Relaxed point defects in CaTa2O6 (Pnma)

Each is one defect in a periodic cell, named by the atoms that it adds and removes. Nearby atoms may have rearranged, and its site needn't be the most stable one. Unless it was free, the lattice is the bulk crystal's, which may come from another functional.

One O vacancy (Ca8O47Ta16, charge +2), loosely relaxed in r2SCAN:
71
Lattice="0 7.5051 -5.3626 0 7.5051 5.3626 11.0967 0 0" pbc="T T T"
Ta 3.968 7.529 -5.165
O 8.767 7.067 -4.711
O 5.799 7.192 -4.136
O 0.271 7.223 -3.936
O 9.795 9.45 -3.63
O 3.19 7.078 -3.373
O 1.577 9.462 -3.057
Ta 9.52 7.589 -2.951
Ca 5.939 9.369 -2.917
O 9.478 5.672 -2.451
Ta 1.56 7.485 -2.486
Ta 1.558 3.805 -2.443
Ca 5.091 5.676 -2.405
Ta 1.764 11.197 -2.204
O 7.909 3.307 -1.991
O 7.911 7.999 -2.012
O 7.804 10.743 -1.982
O 1.337 5.673 -1.829
O 10.907 10.986 -1.725
O 10.817 7.863 -1.489
O 10.821 3.512 -1.415
O 5.295 3.453 -1.204
O 5.29 7.821 -1.229
O 5.292 10.943 -1.148
O 6.937 5.635 -0.855
O 6.927 13.113 -0.846
O 2.363 8.01 -0.72
O 2.289 3.328 -0.626
O 2.371 10.737 -0.532
O 3.923 5.635 -0.279
Ca 10.531 5.772 -0.348
O 3.908 13.1 -0.268
Ta 7.097 3.789 -0.222
Ta 7.109 7.487 -0.222
Ca 10.631 13.147 -0.245
Ta 7.115 11.298 -0.147
Ca 0.491 1.742 0.111
Ta 3.969 3.723 0.22
Ta 3.98 7.552 0.21
O 7.167 1.878 0.293
Ca 0.417 9.342 0.273
O 7.18 9.393 0.327
Ta 4.09 11.239 0.359
O 8.802 4.207 0.684
O 8.757 7.067 0.665
O 8.798 11.701 0.655
O 4.166 1.867 0.826
O 4.204 9.377 0.924
O 5.816 4.055 1.236
O 5.818 7.201 1.213
O 5.84 11.587 1.308
O 0.263 7.194 1.4
O 0.279 11.55 1.456
O 9.745 9.384 1.848
O 3.236 4.172 2.047
O 3.205 7.028 1.974
O 3.225 11.735 2.085
O 1.594 9.381 2.434
Ta 9.336 3.688 2.479
Ta 9.504 7.539 2.452
Ca 6.031 9.335 2.497
Ta 9.536 11.237 2.478
Ta 1.568 7.445 2.836
Ca 5.106 5.623 2.914
O 9.491 5.586 2.897
O 1.338 5.562 3.421
O 7.891 7.937 3.364
O 10.833 7.74 3.875
O 5.287 7.779 4.132
O 2.333 7.893 4.638
Ta 7.1 7.466 5.161

One O vacancy (Ca8O47Ta16), loosely relaxed in r2SCAN:
71
Lattice="0 7.5051 -5.3626 0 7.5051 5.3626 11.0967 0 0" pbc="T T T"
Ta 3.978 7.539 -5.158
O 8.75 7.042 -4.681
O 5.81 7.192 -4.141
O 0.266 7.191 -3.921
O 9.76 9.387 -3.576
O 3.197 7.045 -3.379
O 1.607 9.391 -3.01
Ta 9.532 7.557 -2.908
Ca 6.015 9.386 -2.907
Ta 1.567 3.801 -2.467
Ca 5.104 5.622 -2.453
Ta 1.568 7.473 -2.479
O 9.478 5.642 -2.386
Ta 1.568 11.277 -2.436
O 7.904 3.293 -1.977
O 7.905 7.972 -1.995
O 7.92 10.769 -1.956
O 1.357 5.641 -1.806
O 10.835 7.82 -1.465
O 10.838 3.467 -1.434
O 10.83 10.942 -1.414
O 5.31 3.45 -1.217
O 5.298 7.812 -1.234
O 5.272 10.946 -1.233
O 6.929 5.627 -0.853
O 6.908 13.132 -0.878
O 2.357 3.276 -0.708
O 2.361 7.976 -0.709
O 2.31 10.789 -0.642
O 3.938 5.628 -0.312
O 3.919 13.13 -0.305
Ta 7.142 3.796 -0.191
Ca 10.607 5.668 -0.246
Ta 7.117 7.479 -0.211
Ta 7.121 11.294 -0.22
Ca 10.63 13.127 -0.231
Ca 0.473 1.837 0.202
Ta 3.981 3.715 0.203
Ta 3.986 7.542 0.2
Ca 0.456 9.391 0.233
Ta 3.981 11.217 0.223
O 7.176 1.874 0.3
O 7.162 9.379 0.313
O 8.813 4.198 0.684
O 8.757 7.053 0.68
O 8.74 11.722 0.704
O 4.19 1.874 0.86
O 4.187 9.375 0.869
O 5.818 4.059 1.236
O 5.811 7.192 1.221
O 5.795 11.559 1.225
O 0.263 7.213 1.431
O 0.256 11.571 1.462
O 9.738 9.39 1.825
O 3.147 4.226 1.942
O 3.201 7.043 1.977
O 3.196 11.733 1.998
O 1.609 9.387 2.39
Ta 9.582 3.71 2.481
Ta 9.528 7.55 2.463
Ca 6.013 9.389 2.462
Ta 9.53 11.23 2.481
Ca 5.077 5.625 2.904
O 9.508 5.623 2.937
Ta 1.568 7.47 2.866
O 7.9 7.961 3.368
O 1.332 5.624 3.495
O 10.835 7.803 3.898
O 5.288 7.81 4.131
O 2.348 7.95 4.656
Ta 7.112 7.467 5.15

One O vacancy (Ca8O47Ta16, charge -2, atomic moments summing to 1.4 μB), loosely relaxed in r2SCAN:
71
Lattice="0 7.5051 -5.3626 0 7.5051 5.3626 11.0967 0 0" pbc="T T T"
Ta 3.961 7.522 -5.124
O 8.713 7.04 -4.641
O 5.814 7.177 -4.14
O 0.201 7.216 -3.927
O 9.754 9.406 -3.535
O 3.204 7.015 -3.402
Ta 9.688 7.541 -2.891
Ca 6.053 9.341 -2.899
O 1.665 9.405 -2.849
Ca 5.082 5.617 -2.473
Ta 1.561 11.313 -2.469
Ta 1.561 3.829 -2.434
O 9.503 5.624 -2.344
Ta 1.805 7.53 -2.131
O 7.893 3.276 -1.995
O 7.97 7.957 -1.982
O 7.894 10.809 -1.994
O 1.368 5.617 -1.756
O 10.826 3.432 -1.432
O 10.927 7.833 -1.381
O 10.812 10.986 -1.443
O 5.306 7.782 -1.277
O 5.287 3.406 -1.236
O 5.281 10.944 -1.241
O 6.903 5.6 -0.892
O 6.898 13.128 -0.887
O 2.343 3.234 -0.677
O 2.294 10.87 -0.655
O 3.943 5.581 -0.333
O 3.942 13.125 -0.316
Ta 7.104 3.777 -0.222
Ca 10.622 5.646 -0.206
Ta 7.095 7.45 -0.22
Ta 7.1 11.292 -0.213
Ca 10.649 13.189 -0.213
Ta 3.778 7.556 -0.045
Ta 3.985 3.709 0.203
Ta 3.967 11.197 0.196
Ca 0.512 1.799 0.276
O 7.166 1.868 0.301
Ca 0.422 9.449 0.255
O 7.157 9.392 0.27
O 8.734 4.214 0.689
O 8.764 7.048 0.681
O 8.72 11.729 0.711
O 4.11 9.354 0.782
O 4.196 1.865 0.879
O 5.813 4.048 1.224
O 5.789 11.542 1.226
O 5.934 7.185 1.261
O 0.26 4.062 1.452
O 0.231 7.205 1.45
O 0.245 11.583 1.474
O 3.118 7.048 1.849
O 9.723 9.399 1.808
O 3.191 4.225 1.98
O 3.194 11.697 1.997
Ca 5.961 9.306 2.402
O 1.583 9.403 2.385
Ta 9.523 3.726 2.47
Ta 9.52 7.557 2.459
Ta 9.532 11.241 2.491
Ca 5.06 5.691 2.843
Ta 1.58 7.491 2.841
O 9.469 5.64 2.97
O 7.898 7.976 3.381
O 1.354 5.658 3.543
O 10.816 7.83 3.9
O 5.279 7.806 4.133
O 2.369 7.961 4.628
Ta 7.117 7.456 5.155

One O vacancy (Ca8O47Ta16, charge -4), loosely relaxed in r2SCAN:
71
Lattice="0 7.5051 -5.3626 0 7.5051 5.3626 11.0967 0 0" pbc="T T T"
Ta 3.946 7.495 -5.117
O 8.692 7.037 -4.643
O 5.822 7.177 -4.135
O 0.157 7.214 -3.982
O 9.761 9.412 -3.548
O 3.195 7.018 -3.424
Ta 9.717 7.547 -2.894
Ca 6.039 9.321 -2.905
O 1.675 9.427 -2.767
Ca 5.03 5.642 -2.471
Ta 1.544 11.328 -2.469
Ta 1.567 3.853 -2.42
O 9.502 5.626 -2.349
O 7.896 3.278 -2.007
Ta 1.89 7.552 -2.023
O 7.983 7.963 -1.994
O 7.884 10.807 -2.01
O 1.371 5.618 -1.741
O 10.808 3.43 -1.426
O 10.921 7.833 -1.377
O 10.786 10.991 -1.447
O 5.344 7.794 -1.258
O 5.289 3.4 -1.242
O 5.289 10.921 -1.249
O 6.899 5.597 -0.916
O 6.9 13.123 -0.895
O 2.322 3.209 -0.663
O 2.247 10.945 -0.63
O 3.948 5.578 -0.315
O 3.981 13.104 -0.298
Ta 7.086 3.776 -0.239
Ca 10.621 5.66 -0.22
Ta 7.082 7.449 -0.232
Ta 7.088 11.289 -0.214
Ca 10.635 13.195 -0.237
Ta 3.724 7.58 -0.055
Ta 3.978 3.725 0.205
Ca 0.445 9.444 0.238
Ta 3.954 11.129 0.178
Ca 0.532 1.778 0.27
O 7.163 1.87 0.294
O 7.174 9.391 0.275
O 8.724 4.213 0.674
O 8.779 7.048 0.66
O 8.718 11.73 0.699
O 4.197 1.856 0.859
O 4.178 9.358 0.893
O 5.819 4.046 1.225
O 5.802 11.548 1.222
O 6.025 7.152 1.302
O 0.242 4.072 1.438
O 0.197 7.17 1.458
O 0.233 11.596 1.477
O 9.721 9.403 1.789
O 3.19 7.004 1.927
O 3.185 4.218 1.989
O 3.192 11.682 1.999
Ta 9.526 7.565 2.444
Ca 5.982 9.294 2.407
O 1.546 9.416 2.38
Ta 9.512 3.733 2.454
Ta 9.543 11.249 2.481
Ca 5.054 5.698 2.843
Ta 1.609 7.501 2.787
O 9.442 5.638 2.967
O 7.903 7.979 3.382
O 1.318 5.678 3.53
O 10.793 7.845 3.894
O 5.293 7.801 4.129
O 2.381 7.95 4.584
Ta 7.108 7.456 5.143

One O vacancy (Ca8O47Ta16, charge -3, atomic moments summing to 0.7 μB), loosely relaxed in r2SCAN:
71
Lattice="0 7.5051 -5.3626 0 7.5051 5.3626 11.0967 0 0" pbc="T T T"
Ta 3.945 7.518 -5.122
O 8.688 7.032 -4.643
O 5.812 7.176 -4.143
O 0.159 7.21 -3.969
O 9.751 9.408 -3.545
O 3.176 7.016 -3.441
Ta 9.7 7.542 -2.897
Ca 6.049 9.333 -2.903
O 1.671 9.403 -2.826
Ca 5.036 5.661 -2.465
Ta 1.557 11.31 -2.469
Ta 1.556 3.836 -2.433
O 9.494 5.621 -2.344
Ta 1.855 7.534 -2.053
O 7.892 3.274 -2.003
O 7.969 7.961 -1.99
O 7.89 10.808 -1.998
O 1.364 5.616 -1.737
O 10.816 3.433 -1.434
O 10.914 7.824 -1.381
O 10.802 10.984 -1.446
O 5.321 7.799 -1.266
O 5.288 3.398 -1.24
O 5.28 10.942 -1.241
O 6.894 5.599 -0.9
O 6.895 13.126 -0.899
O 2.333 3.224 -0.678
O 2.288 10.892 -0.647
O 3.944 5.565 -0.319
O 3.95 13.127 -0.327
Ta 7.093 3.776 -0.232
Ca 10.61 5.652 -0.212
Ta 7.078 7.454 -0.232
Ta 7.091 11.294 -0.216
Ca 10.641 13.194 -0.234
Ta 3.734 7.552 -0.051
Ta 3.979 3.711 0.199
Ca 0.441 9.438 0.241
Ta 3.967 11.196 0.203
Ca 0.523 1.777 0.273
O 7.167 1.87 0.296
O 7.156 9.399 0.273
O 8.727 4.214 0.682
O 8.765 7.053 0.668
O 8.716 11.73 0.703
O 4.105 9.373 0.786
O 4.199 1.86 0.881
O 5.817 4.042 1.224
O 5.79 11.558 1.228
O 5.975 7.175 1.28
O 0.256 4.056 1.446
O 0.213 7.184 1.451
O 0.238 11.593 1.473
O 9.726 9.402 1.8
O 3.162 7.012 1.894
O 3.187 4.211 1.979
O 3.194 11.711 2.004
Ta 9.519 7.561 2.446
Ca 5.954 9.297 2.395
O 1.568 9.417 2.382
Ta 9.518 3.726 2.463
Ta 9.53 11.245 2.484
Ca 5.051 5.698 2.837
Ta 1.595 7.495 2.805
O 9.458 5.636 2.964
O 7.9 7.978 3.377
O 1.346 5.656 3.526
O 10.809 7.831 3.889
O 5.287 7.81 4.124
O 2.373 7.965 4.591
Ta 7.105 7.458 5.144

One O vacancy (Ca8O47Ta16, charge -1, atomic moments summing to 0.7 μB), loosely relaxed in r2SCAN:
71
Lattice="0 7.5051 -5.3626 0 7.5051 5.3626 11.0967 0 0" pbc="T T T"
Ta 3.973 7.536 -5.151
O 8.743 7.043 -4.65
O 5.812 7.184 -4.142
O 0.259 7.22 -3.867
O 9.752 9.397 -3.532
O 3.173 7.013 -3.44
Ta 9.619 7.55 -2.869
Ca 6.042 9.357 -2.898
O 1.67 9.374 -2.842
Ta 1.557 3.802 -2.454
Ca 5.069 5.633 -2.468
Ta 1.57 11.315 -2.454
O 9.491 5.625 -2.35
Ta 1.703 7.483 -2.264
O 7.889 3.278 -1.993
O 7.942 7.961 -1.987
O 7.897 10.807 -1.988
O 1.372 5.634 -1.729
O 10.833 3.434 -1.441
O 10.87 7.817 -1.384
O 10.819 10.984 -1.438
O 5.282 7.801 -1.255
O 5.282 3.42 -1.229
O 5.284 10.952 -1.237
O 6.896 5.611 -0.883
O 6.907 13.132 -0.873
O 2.348 3.272 -0.684
O 2.3 10.856 -0.654
O 3.923 5.601 -0.311
O 3.938 13.129 -0.332
Ta 7.108 3.783 -0.215
Ca 10.614 5.633 -0.199
Ta 7.09 7.451 -0.198
Ta 7.103 11.292 -0.212
Ca 10.656 13.191 -0.202
Ta 3.795 7.545 -0.002
Ta 3.984 3.7 0.211
Ca 0.431 9.427 0.228
Ta 3.973 11.226 0.198
Ca 0.498 1.819 0.267
O 7.168 1.873 0.304
O 7.156 9.389 0.278
O 8.738 4.215 0.693
O 8.756 7.052 0.688
O 4.094 9.345 0.739
O 8.726 11.725 0.711
O 4.191 1.866 0.882
O 5.811 4.053 1.225
O 5.783 11.54 1.229
O 5.9 7.193 1.259
O 0.243 7.207 1.446
O 0.271 4.04 1.461
O 0.256 11.599 1.476
O 9.738 9.399 1.811
O 3.144 7.035 1.865
O 3.195 4.21 1.99
O 3.195 11.709 1.996
Ca 5.972 9.328 2.418
O 1.6 9.41 2.379
Ta 9.528 3.725 2.478
Ta 9.527 7.559 2.463
Ta 9.52 11.239 2.49
Ta 1.581 7.484 2.84
Ca 5.08 5.671 2.859
O 9.484 5.64 2.97
O 7.908 7.975 3.386
O 1.364 5.652 3.535
O 10.84 7.826 3.899
O 5.293 7.809 4.126
O 2.374 7.977 4.618
Ta 7.129 7.46 5.162

One O vacancy (Ca8O47Ta16, charge +1, atomic moments summing to 0.4 μB), loosely relaxed in r2SCAN:
71
Lattice="0 7.5051 -5.3626 0 7.5051 5.3626 11.0967 0 0" pbc="T T T"
Ta 3.967 7.461 -5.211
O 8.731 7.038 -4.66
O 5.762 7.276 -4.144
O 0.255 7.192 -3.906
O 9.727 9.38 -3.537
O 3.211 7.149 -3.407
O 1.597 9.381 -2.973
Ta 9.524 7.539 -2.887
Ca 6.06 9.38 -2.869
Ta 1.563 3.784 -2.482
Ca 5.111 5.665 -2.482
Ta 1.556 7.473 -2.472
Ta 1.555 11.288 -2.472
O 9.477 5.626 -2.376
O 7.898 3.289 -1.98
O 7.889 7.956 -1.98
O 7.888 10.805 -1.981
O 1.393 5.63 -1.822
O 10.851 3.452 -1.457
O 10.842 7.807 -1.455
O 10.842 10.955 -1.455
O 5.276 3.405 -1.228
O 5.282 7.819 -1.213
O 5.281 10.94 -1.212
O 6.883 5.618 -0.848
O 6.882 13.143 -0.848
O 2.36 3.254 -0.696
O 2.36 7.968 -0.687
O 2.361 10.791 -0.689
O 3.94 5.629 -0.339
O 3.942 13.132 -0.334
Ta 7.118 3.775 -0.213
Ca 10.637 5.627 -0.227
Ta 7.113 7.461 -0.196
Ta 7.112 11.3 -0.195
Ca 10.638 13.133 -0.227
Ca 0.455 1.874 0.228
Ta 3.968 3.797 0.153
Ta 3.98 7.578 0.224
Ca 0.444 9.38 0.221
Ta 3.98 11.183 0.224
O 7.183 1.875 0.309
O 7.156 9.38 0.297
O 8.729 4.219 0.704
O 8.747 7.04 0.699
O 8.745 11.722 0.701
O 4.201 9.38 0.909
O 5.761 3.98 1.218
O 5.803 7.182 1.235
O 5.804 11.579 1.235
O 0.254 4.063 1.457
O 0.261 7.197 1.452
O 0.261 11.561 1.453
O 9.734 9.38 1.824
O 3.212 4.109 1.956
O 3.194 7.007 1.97
O 3.195 11.752 1.971
O 1.637 9.38 2.362
Ta 9.522 3.715 2.475
Ta 9.53 7.538 2.475
Ca 6.036 9.381 2.47
Ta 9.531 11.22 2.473
Ca 5.111 5.591 2.882
Ta 1.562 7.471 2.879
O 9.477 5.629 2.987
O 7.898 7.968 3.383
O 1.392 5.626 3.542
O 10.85 7.805 3.905
O 5.276 7.851 4.134
O 2.359 7.999 4.666
Ta 7.118 7.481 5.151
